Computed properties of BeNa2GeS4 (I-4)

This crystal was built from BeAg2GeS4 (I-4; itself a constructed crystal) by replacing Ag by Na.

VASP relaxed the cell in HSE06, with PBE PAW potentials (Be, Na_pv, S, Ge_d), a 500 eV cutoff, Gaussian smearing of 0.02 eV, 25% exact exchange screened at 0.2 1/Å, and energies, forces and stresses corrected to twice the k-points along each axis by r2SCAN's change. A copy was also relaxed with r2SCAN (VASP) and the machine-learned potential PET-OMat-S.

Computing times, on virtual CPUs of a shared Intel Xeon server
Method | k-points | One run
HSE06 (VASP) | 3×3×3 | not given
r2SCAN (VASP) | 7×7×7 | not given
MS2 (GPAW) | 7×7×7 | 6 min on 2 CPUs
HSE06+BSE (VASP) | 6×6×6 | not given
PET-OMat-S | n/a | under 1 s on 1 CPU
One run is the wall time to compute the 8-atom cell from scratch, at fixed geometry with those k-points, plus any analysis of its bands, orbitals and charges, which differs between methods. Semilocal runs correct the energies, forces and stresses of HSE06 (VASP) for a coarse k-mesh, and a single run's time leaves them out. The time of a method with +BSE in its name includes its semilocal bands and screening, but not the run whose gap it borrows.

The cell's proportions changed by 34% as it relaxed. The formation energy's elemental references include the S8 molecule. Optical values are for the mean permittivity over polarisations, from direct transitions, broadened by 0.1 eV or more, and lack excitons, local fields and phonons. They have a k-mesh of their own (12×12×12), which can leave them a few per cent off. For HSE06 they come from its own bands, often on a coarser mesh. The onset of absorption is not the band gap. In tests on known crystals, it was typically 23% too low in PBEsol and 8% too low in r2SCAN, but 9% too high with the hybrid HSE06. The HSE06 k-mesh is coarse, which can put its gap about 0.05 eV off.

The crystal is tetragonal (I-4). Its primitive cell in POSCAR format:
BeNa2GeS4
1.0
-3.0968 3.0968 4.3471
3.0968 -3.0968 4.3471
3.0968 3.0968 -4.3471
Be S Ge Na
1 4 1 2
Direct
0.5 0.5 0
0.4453 0.8628 0.0773
0.1372 0.2144 0.5824
0.7856 0.368 0.9227
0.632 0.5547 0.4176
0.75 0.25 0.5
0 0 0
0.25 0.75 0.5

At 0 K, PET-OMat-S finds no imaginary vibration in a supercell of 64 atoms.

Property | Method and value
Band gap (eV) | HSE06 gives 4.16, r2SCAN gives 3.31
Formation energy (eV/atom) | HSE06 gives −0.972, r2SCAN gives −1.050, PET-OMat-S gives −0.898
Volume per atom (Å³) | HSE06 gives 20.84, r2SCAN gives 20.64, PET-OMat-S gives 21.31
Onset of strong absorption (10 per μm), in eV | HSE06 gives 4.64, r2SCAN gives 3.84

In HSE06 the gap is indirect; the valence edge is mainly S p. Excitons were added by the Bethe-Salpeter equation (HSE06+BSE, in VASP), on r2SCAN bands moved rigidly to the gap of HSE06. In tests, such excitons' binding energies lay 10 to 90% above those of published calculations. The ions are held still. In a polar crystal their screening weakens the real binding, at times severalfold if it is well under 1 eV. The equation's k-mesh and limited bands can put its refractive index 5% off, or 10% near the absorption edge. HSE06's gap is often 1 to 3 eV too narrow in a wide-gap crystal, and about 1 eV in a thin film, which puts the excitons too low by as much, and an index up to 15% too high. In HSE06+BSE, the lowest direct exciton's binding energy is 0.77 eV, the lowest bright exciton's energy is 3.80 eV, the onset of strong absorption is 3.66 eV and the mean refractive index at 589 nm is 2.33. The binding energy counts from the smallest direct gap, and that exciton is dark or weak.